Relaxed structures from a DFT study of Te on As's site at the Ga core of the 30° Shockley partial in GaAs (F-43m)

They can include metastable forms and reference structures, such as a clean host or a free molecule. Learned potentials proposed many of the starting structures, and made any amorphous part.

The defect in the perfect supercell (As287Ga288Te, charge -1), relaxed in r2SCAN:
576
Lattice="20.8284 -19.6372 0 20.8284 19.6372 0 0 0 16.0337" pbc="T T T"
As 20.833 -17.178 0
Ga 23.147 -16.362 0.001
As 16.202 -13.904 -0.001
As 23.144 -13.909 -0.001
Ga 18.517 -13.087 0
Ga 25.457 -13.093 0.001
As 25.454 -10.639 -0.001
Ga 13.886 -9.816 -0.001
Ga 20.828 -9.817 0
Ga 27.766 -9.824 0.003
As 27.765 -7.367 -0.001
Ga 30.077 -6.558 0.017
Ga 9.258 -6.544 0
Ga 16.199 -6.545 -0.001
Ga 23.14 -6.545 -0.001
As 9.259 -4.091 -0.001
As 30.039 -4.098 0.01
As 37.065 -4.097 0.032
Ga 4.635 -3.271 0.002
Ga 11.572 -3.274 0
Ga 18.511 -3.273 -0.001
Ga 25.447 -3.268 0
As 4.632 -0.818 0
As 11.572 -0.82 -0.001
As 18.513 -0.82 -0.001
As 32.392 -0.771 0.01
As 39.352 -0.812 0.002
Ga 0.011 0.006 0.003
Ga 6.946 -0.001 0.001
Ga 13.886 -0.003 0.001
Ga 20.825 0.001 -0.001
Ga 27.759 0.01 0.005
Ga 34.724 0.014 0.017
As 6.944 2.453 0
As 13.886 2.451 0
As 20.827 2.455 -0.001
As 27.767 2.461 -0.002
As 34.716 2.464 -0.001
Ga 9.258 3.268 0.002
Ga 16.2 3.268 0.001
Ga 23.139 3.275 0
Ga 30.079 3.282 0
Ga 37.033 3.282 0.003
As 9.256 5.722 0
As 16.202 5.722 0.001
As 23.142 5.729 -0.001
Ga 11.57 6.534 0.002
Ga 18.515 6.541 0.002
Ga 25.454 6.549 0
Ga 32.399 6.55 -0.001
As 11.57 8.99 0.002
As 18.518 8.997 0.002
As 25.457 9.002 0
Ga 13.892 9.782 0.014
Ga 20.831 9.818 0.002
Ga 27.77 9.822 0
As 13.905 12.242 0.032
As 20.834 12.272 0.003
As 27.772 12.275 0
Ga 23.148 13.093 0.003
As 23.15 15.547 0.002
Ga 18.552 16.372 0.014
Ga 32.288 -3.192 0.187
Ga 19.676 -16.359 2.006
As 19.673 -13.907 2.003
As 26.614 -13.911 2.004
Ga 15.043 -13.086 2.004
Ga 21.987 -13.09 2.005
As 15.043 -10.634 2.002
As 21.985 -10.637 2.003
As 28.926 -10.641 2.005
Ga 10.414 -9.816 2.004
Ga 17.357 -9.816 2.004
Ga 24.297 -9.819 2.005
As 10.415 -7.363 2.003
As 17.357 -7.363 2.002
As 24.296 -7.365 2.002
As 31.236 -7.374 2.012
Ga 33.543 -6.559 2.018
Ga 12.729 -6.545 2.004
Ga 19.669 -6.545 2.003
Ga 26.606 -6.547 2.007
As 5.789 -4.09 2.005
As 12.729 -4.092 2.003
As 19.669 -4.092 2.002
As 26.594 -4.092 2.007
As 33.569 -4.098 2.043
Ga 8.103 -3.273 2.005
Ga 15.042 -3.274 2.004
Ga 21.98 -3.271 2.003
Ga 28.895 -3.265 2.024
Ga 35.88 -3.253 2.018
As 1.164 -0.816 2.006
As 8.102 -0.819 2.004
As 15.043 -0.82 2.003
As 21.982 -0.818 2.002
As 28.921 -0.812 2.005
As 35.879 -0.807 2.012
Ga 3.477 0.003 2.006
Ga 10.416 -0.002 2.005
Ga 17.355 -0.002 2.004
Ga 24.293 0.004 2.005
Ga 31.225 0.03 2.024
Ga 38.198 0.01 2.008
As 3.475 2.456 2.004
As 10.415 2.451 2.005
As 17.357 2.452 2.004
As 24.297 2.457 2.003
As 31.238 2.475 2.007
As 38.19 2.461 2.004
Ga 5.788 3.272 2.006
Ga 12.728 3.267 2.006
Ga 19.669 3.272 2.005
Ga 26.608 3.279 2.005
Ga 33.556 3.282 2.007
As 12.729 5.721 2.006
As 19.672 5.726 2.005
As 26.613 5.731 2.003
As 33.558 5.734 2.002
Ga 8.099 6.54 2.006
Ga 15.045 6.531 2.01
Ga 21.985 6.546 2.005
Ga 28.925 6.551 2.003
As 15.05 8.985 2.015
As 21.987 9.001 2.005
As 28.928 9.004 2.003
Ga 10.411 9.806 2.008
Ga 17.361 9.813 2.008
Ga 24.3 9.82 2.005
As 17.363 12.27 2.009
As 24.303 12.274 2.005
Ga 19.679 13.091 2.008
Ga 26.616 13.094 2.005
As 19.689 15.545 2.016
Ga 22.001 16.368 2.01
As 20.832 -17.18 4.008
Ga 23.146 -16.362 4.01
As 16.201 -13.906 4.007
As 23.144 -13.909 4.008
Ga 18.515 -13.088 4.008
Ga 25.457 -13.092 4.009
As 11.572 -10.633 4.007
As 18.514 -10.636 4.007
As 25.456 -10.638 4.007
Ga 13.885 -9.816 4.008
Ga 20.827 -9.818 4.008
Ga 27.768 -9.821 4.01
As 13.886 -7.363 4.007
As 20.826 -7.365 4.006
As 27.766 -7.366 4.008
Ga 9.258 -6.544 4.009
Ga 16.199 -6.545 4.008
Ga 23.137 -6.545 4.008
Ga 30.076 -6.545 4.015
As 9.26 -4.091 4.008
As 16.199 -4.092 4.006
As 23.133 -4.091 4.008
As 30.079 -4.09 4.01
As 37.035 -4.091 4.012
Ga 4.635 -3.271 4.011
Ga 11.573 -3.274 4.009
Ga 18.511 -3.273 4.007
Ga 25.441 -3.269 4.013
Ga 32.389 -3.264 4.032
As 4.633 -0.818 4.009
As 11.573 -0.82 4.008
As 18.513 -0.82 4.007
As 25.45 -0.816 4.007
As 32.398 -0.811 4.01
As 39.349 -0.815 4.01
Ga 0.007 0.004 4.011
Ga 6.946 0 4.01
Ga 13.886 -0.003 4.009
Ga 20.824 0.001 4.008
Ga 27.76 0.008 4.011
Ga 34.711 0.011 4.015
As 6.945 2.454 4.008
As 13.887 2.451 4.009
As 20.827 2.455 4.007
As 27.767 2.461 4.007
As 34.715 2.462 4.008
Ga 9.258 3.27 4.01
Ga 16.2 3.267 4.011
Ga 23.139 3.275 4.008
Ga 30.077 3.287 4.013
Ga 37.03 3.279 4.01
As 9.258 5.724 4.008
As 16.203 5.721 4.012
As 23.142 5.729 4.008
As 30.083 5.738 4.008
Ga 11.571 6.539 4.011
Ga 18.514 6.543 4.011
Ga 25.454 6.549 4.008
Ga 32.398 6.552 4.008
As 11.572 8.995 4.01
As 18.517 8.999 4.011
As 25.458 9.002 4.008
Ga 13.884 9.811 4.013
Ga 20.831 9.818 4.011
Ga 27.77 9.823 4.008
As 13.889 12.268 4.012
As 20.832 12.272 4.011
As 27.773 12.275 4.008
Ga 16.202 13.092 4.012
Ga 23.146 13.093 4.011
As 23.151 15.547 4.012
Ga 18.522 16.37 4.013
Ga 19.675 -16.36 6.013
As 19.673 -13.908 6.011
As 26.615 -13.911 6.012
Ga 15.043 -13.087 6.012
Ga 21.986 -13.09 6.013
As 15.043 -10.635 6.011
As 21.985 -10.637 6.011
As 28.927 -10.64 6.012
Ga 10.414 -9.815 6.012
Ga 17.356 -9.817 6.012
Ga 24.297 -9.819 6.012
As 10.415 -7.362 6.012
As 17.356 -7.364 6.011
As 24.296 -7.365 6.01
As 31.24 -7.367 6.012
Ga 12.729 -6.545 6.012
Ga 19.669 -6.545 6.012
Ga 26.606 -6.545 6.012
Ga 33.552 -6.549 6.015
As 5.792 -4.091 6.013
As 12.729 -4.092 6.012
As 19.666 -4.092 6.011
As 26.606 -4.09 6.01
As 33.561 -4.093 6.012
Ga 8.104 -3.272 6.013
Ga 15.042 -3.274 6.012
Ga 21.975 -3.271 6.011
Ga 28.915 -3.267 6.011
Ga 35.873 -3.266 6.015
As 1.162 -0.817 6.013
As 8.103 -0.819 6.012
As 15.043 -0.821 6.012
As 21.981 -0.818 6.011
As 28.923 -0.814 6.01
As 35.874 -0.814 6.012
Ga 3.476 0.002 6.014
Ga 10.416 -0.002 6.013
Ga 17.356 -0.003 6.013
Ga 24.292 0.005 6.011
Ga 31.233 0.012 6.011
Ga 38.189 0.007 6.014
As 17.358 2.45 6.012
As 3.474 2.455 6.012
As 10.416 2.452 6.012
As 24.296 2.458 6.011
As 31.24 2.463 6.01
As 38.188 2.459 6.011
Ga 5.788 3.272 6.013
Ga 12.729 3.268 6.014
Ga 19.669 3.272 6.013
Ga 26.607 3.279 6.012
Ga 33.554 3.282 6.012
As 12.73 5.723 6.013
As 19.672 5.726 6.013
As 26.612 5.732 6.011
As 33.557 5.733 6.011
Ga 8.099 6.542 6.013
Ga 15.043 6.54 6.015
Ga 21.985 6.546 6.013
Ga 28.924 6.556 6.012
As 15.045 8.996 6.014
As 21.988 9 6.013
As 28.928 9.007 6.011
Ga 10.41 9.814 6.014
Ga 17.358 9.817 6.015
Ga 24.301 9.82 6.014
As 17.359 12.273 6.014
As 24.302 12.274 6.013
Ga 19.674 13.093 6.015
Ga 26.616 13.093 6.014
As 19.677 15.547 6.014
Ga 21.992 16.367 6.015
As 20.832 -17.18 8.016
Ga 23.146 -16.362 8.017
As 16.201 -13.906 8.015
As 23.144 -13.909 8.015
Ga 18.515 -13.088 8.016
Ga 25.457 -13.092 8.017
As 11.572 -10.633 8.015
As 18.514 -10.636 8.015
As 25.455 -10.638 8.015
Ga 13.885 -9.816 8.016
Ga 20.827 -9.818 8.016
Ga 27.767 -9.821 8.016
As 13.886 -7.363 8.015
As 20.826 -7.364 8.015
As 27.766 -7.366 8.013
Ga 9.258 -6.544 8.017
Ga 16.199 -6.545 8.016
Ga 23.138 -6.545 8.015
Ga 30.075 -6.545 8.01
As 9.26 -4.091 8.017
As 16.198 -4.092 8.016
As 23.133 -4.091 8.013
As 30.078 -4.09 8.011
As 37.034 -4.09 8.015
Ga 4.636 -3.271 8.017
Ga 11.573 -3.273 8.017
Ga 18.51 -3.273 8.017
Ga 25.441 -3.268 8.01
Ga 32.387 -3.263 7.994
As 4.633 -0.818 8.017
As 11.573 -0.82 8.016
As 18.513 -0.82 8.016
As 25.45 -0.815 8.013
As 32.397 -0.81 8.011
As 39.348 -0.815 8.015
Ga 0.007 0.004 8.017
Ga 6.946 0 8.018
Ga 13.886 -0.003 8.017
Ga 20.824 0.001 8.016
Ga 27.76 0.009 8.011
Ga 34.711 0.011 8.01
As 6.945 2.454 8.016
As 13.887 2.451 8.016
As 20.827 2.454 8.016
As 27.767 2.461 8.013
As 34.715 2.462 8.013
Ga 9.258 3.27 8.018
Ga 16.2 3.267 8.017
Ga 23.138 3.276 8.017
Ga 30.077 3.287 8.01
Ga 37.03 3.279 8.016
As 9.258 5.724 8.016
As 16.203 5.72 8.015
As 23.142 5.729 8.016
As 30.083 5.737 8.013
Ga 11.571 6.539 8.017
Ga 18.514 6.543 8.018
Ga 25.454 6.55 8.017
Ga 32.398 6.552 8.015
As 11.571 8.995 8.015
As 18.517 8.999 8.017
As 25.457 9.003 8.017
Ga 13.884 9.812 8.017
Ga 20.831 9.818 8.018
Ga 27.77 9.823 8.018
As 13.888 12.269 8.015
As 20.832 12.273 8.017
As 27.773 12.275 8.017
Ga 16.201 13.092 8.019
Ga 23.146 13.093 8.018
As 23.151 15.547 8.015
Ga 18.521 16.37 8.017
Ga 19.676 -16.359 10.021
As 19.673 -13.907 10.019
As 26.614 -13.911 10.02
Ga 15.043 -13.086 10.019
Ga 21.987 -13.09 10.021
As 15.043 -10.634 10.019
As 21.985 -10.637 10.019
As 28.925 -10.641 10.019
Ga 10.414 -9.816 10.021
Ga 17.357 -9.816 10.02
Ga 24.297 -9.819 10.02
As 10.415 -7.363 10.02
As 17.357 -7.363 10.019
As 24.296 -7.365 10.018
As 31.236 -7.373 10.011
Ga 33.542 -6.557 10.012
Ga 12.729 -6.545 10.021
Ga 19.669 -6.545 10.02
Ga 26.606 -6.546 10.017
As 5.789 -4.09 10.021
As 12.729 -4.092 10.02
As 19.668 -4.092 10.019
As 26.594 -4.092 10.013
As 33.567 -4.097 9.981
Ga 8.103 -3.273 10.022
Ga 15.042 -3.274 10.021
Ga 21.979 -3.271 10.02
Ga 28.895 -3.264 9.999
Ga 35.878 -3.253 10.012
As 1.164 -0.816 10.02
As 8.102 -0.819 10.021
As 15.043 -0.82 10.02
As 21.982 -0.818 10.019
As 28.92 -0.811 10.015
As 35.879 -0.807 10.011
Ga 3.477 0.003 10.022
Ga 10.416 -0.002 10.021
Ga 17.356 -0.002 10.021
Ga 24.292 0.004 10.018
Ga 31.225 0.03 9.999
Ga 38.197 0.01 10.019
As 3.475 2.456 10.02
As 10.415 2.451 10.02
As 17.357 2.452 10.021
As 24.297 2.457 10.019
As 31.237 2.476 10.013
As 38.189 2.461 10.018
Ga 5.788 3.272 10.021
Ga 12.728 3.267 10.021
Ga 19.669 3.272 10.021
Ga 26.608 3.279 10.019
Ga 33.556 3.283 10.017
As 12.729 5.721 10.02
As 19.672 5.726 10.021
As 26.612 5.732 10.02
As 33.557 5.734 10.019
Ga 8.099 6.541 10.021
Ga 15.044 6.531 10.019
Ga 21.985 6.546 10.022
Ga 28.925 6.552 10.02
As 15.05 8.985 10.012
As 21.987 9.001 10.021
As 28.928 9.004 10.02
Ga 10.41 9.806 10.02
Ga 17.36 9.814 10.023
Ga 24.3 9.82 10.022
As 17.362 12.271 10.019
As 24.303 12.274 10.021
Ga 19.678 13.091 10.023
Ga 26.616 13.094 10.022
As 19.689 15.546 10.012
Ga 22.001 16.368 10.02
Ga 32.288 -3.193 11.842
As 20.834 -17.178 12.024
Ga 23.148 -16.362 12.025
As 16.201 -13.904 12.023
As 23.144 -13.908 12.024
Ga 18.516 -13.087 12.024
Ga 25.457 -13.093 12.025
As 11.572 -10.634 12.024
As 18.515 -10.635 12.023
As 25.455 -10.638 12.023
Ga 13.885 -9.816 12.025
Ga 20.828 -9.817 12.024
Ga 27.767 -9.824 12.023
As 13.886 -7.363 12.024
As 20.827 -7.364 12.023
As 27.765 -7.367 12.022
Ga 30.077 -6.558 12.008
Ga 9.258 -6.544 12.025
Ga 16.199 -6.545 12.025
Ga 23.139 -6.545 12.024
As 9.259 -4.091 12.025
As 16.199 -4.092 12.024
As 23.137 -4.091 12.023
As 30.039 -4.097 12.01
As 37.065 -4.097 11.995
Ga 4.634 -3.271 12.027
Ga 11.572 -3.274 12.026
Ga 18.511 -3.273 12.025
Ga 25.446 -3.268 12.023
As 4.632 -0.818 12.025
As 11.572 -0.82 12.025
As 18.513 -0.82 12.024
As 25.45 -0.816 12.022
As 32.391 -0.771 12.01
As 39.352 -0.812 12.023
Ga 0.012 0.007 12.026
Ga 6.946 -0.001 12.026
Ga 13.886 -0.003 12.026
Ga 20.825 0.001 12.025
Ga 27.758 0.01 12.018
Ga 34.724 0.014 12.008
As 6.944 2.453 12.025
As 13.886 2.451 12.025
As 20.827 2.455 12.024
As 27.767 2.461 12.022
As 34.716 2.464 12.022
Ga 9.258 3.268 12.026
Ga 16.2 3.268 12.026
Ga 23.139 3.275 12.025
Ga 30.078 3.283 12.023
Ga 37.033 3.282 12.023
As 9.256 5.722 12.024
As 16.202 5.722 12.025
As 23.142 5.729 12.025
As 30.084 5.734 12.023
Ga 11.57 6.534 12.026
Ga 18.514 6.542 12.026
Ga 25.455 6.549 12.025
Ga 32.399 6.551 12.024
As 11.57 8.99 12.023
As 18.517 8.997 12.025
As 25.458 9.002 12.025
Ga 13.891 9.783 12.017
Ga 20.831 9.818 12.027
Ga 27.771 9.822 12.025
As 13.904 12.242 11.995
As 20.834 12.273 12.025
As 27.773 12.275 12.025
Ga 16.218 13.08 12.033
Ga 23.148 13.093 12.026
As 23.149 15.547 12.025
Ga 18.551 16.372 12.017
Ga 19.683 -16.353 14.03
As 19.676 -13.902 14.028
As 26.611 -13.915 14.029
Ga 15.043 -13.087 14.029
Ga 21.989 -13.087 14.029
As 28.915 -10.652 14.028
As 15.043 -10.635 14.028
As 21.986 -10.634 14.028
Ga 10.414 -9.816 14.029
Ga 17.357 -9.817 14.029
Ga 24.299 -9.818 14.029
As 10.415 -7.363 14.028
As 17.357 -7.364 14.028
As 24.298 -7.364 14.027
As 31.206 -7.395 14.028
Ga 33.555 -6.774 14.032
Ga 12.729 -6.545 14.029
Ga 19.669 -6.545 14.029
Ga 26.609 -6.545 14.029
As 5.789 -4.09 14.03
As 12.729 -4.092 14.028
As 19.669 -4.092 14.028
As 26.605 -4.091 14.026
Te 33.558 -4.09 14.028
Ga 8.103 -3.273 14.03
Ga 15.042 -3.274 14.029
Ga 21.98 -3.271 14.028
Ga 28.908 -3.254 14.028
Ga 36.089 -3.193 14.032
As 1.163 -0.816 14.03
As 8.102 -0.819 14.029
As 15.043 -0.82 14.029
As 21.983 -0.818 14.028
As 28.915 -0.807 14.027
As 35.889 -0.771 14.028
Ga 3.477 0.001 14.031
Ga 10.415 -0.002 14.03
Ga 17.356 -0.002 14.03
Ga 24.293 0.004 14.028
Ga 31.219 0.015 14.028
Ga 38.215 0.029 14.031
As 3.473 2.454 14.029
As 10.415 2.451 14.029
As 17.357 2.452 14.029
As 24.297 2.457 14.028
As 31.241 2.465 14.027
As 38.196 2.474 14.028
Ga 5.786 3.269 14.03
Ga 12.728 3.267 14.031
Ga 19.669 3.272 14.03
Ga 26.608 3.278 14.029
Ga 33.556 3.28 14.029
As 12.729 5.722 14.03
As 19.672 5.726 14.03
As 26.613 5.731 14.028
As 33.557 5.731 14.027
Ga 8.095 6.532 14.03
Ga 15.044 6.534 14.031
Ga 21.985 6.546 14.03
Ga 28.925 6.552 14.029
As 15.046 8.99 14.031
As 21.987 9 14.03
As 28.928 9.004 14.028
Ga 10.399 9.783 14.031
Ga 17.361 9.807 14.032
Ga 24.301 9.82 14.031
As 17.371 12.264 14.031
As 24.302 12.274 14.03
Ga 19.685 13.093 14.032
Ga 26.616 13.094 14.03
As 19.683 15.547 14.031
Ga 21.998 16.368 14.032
As 11.572 -10.634 16.032
As 18.515 -10.634 16.032
As 13.886 -7.363 16.032
As 20.828 -7.364 16.031
As 16.199 -4.092 16.032
As 23.138 -4.091 16.031
As 25.451 -0.816 16.032
As 30.084 5.734 16.031
Ga 16.219 13.079 16.032
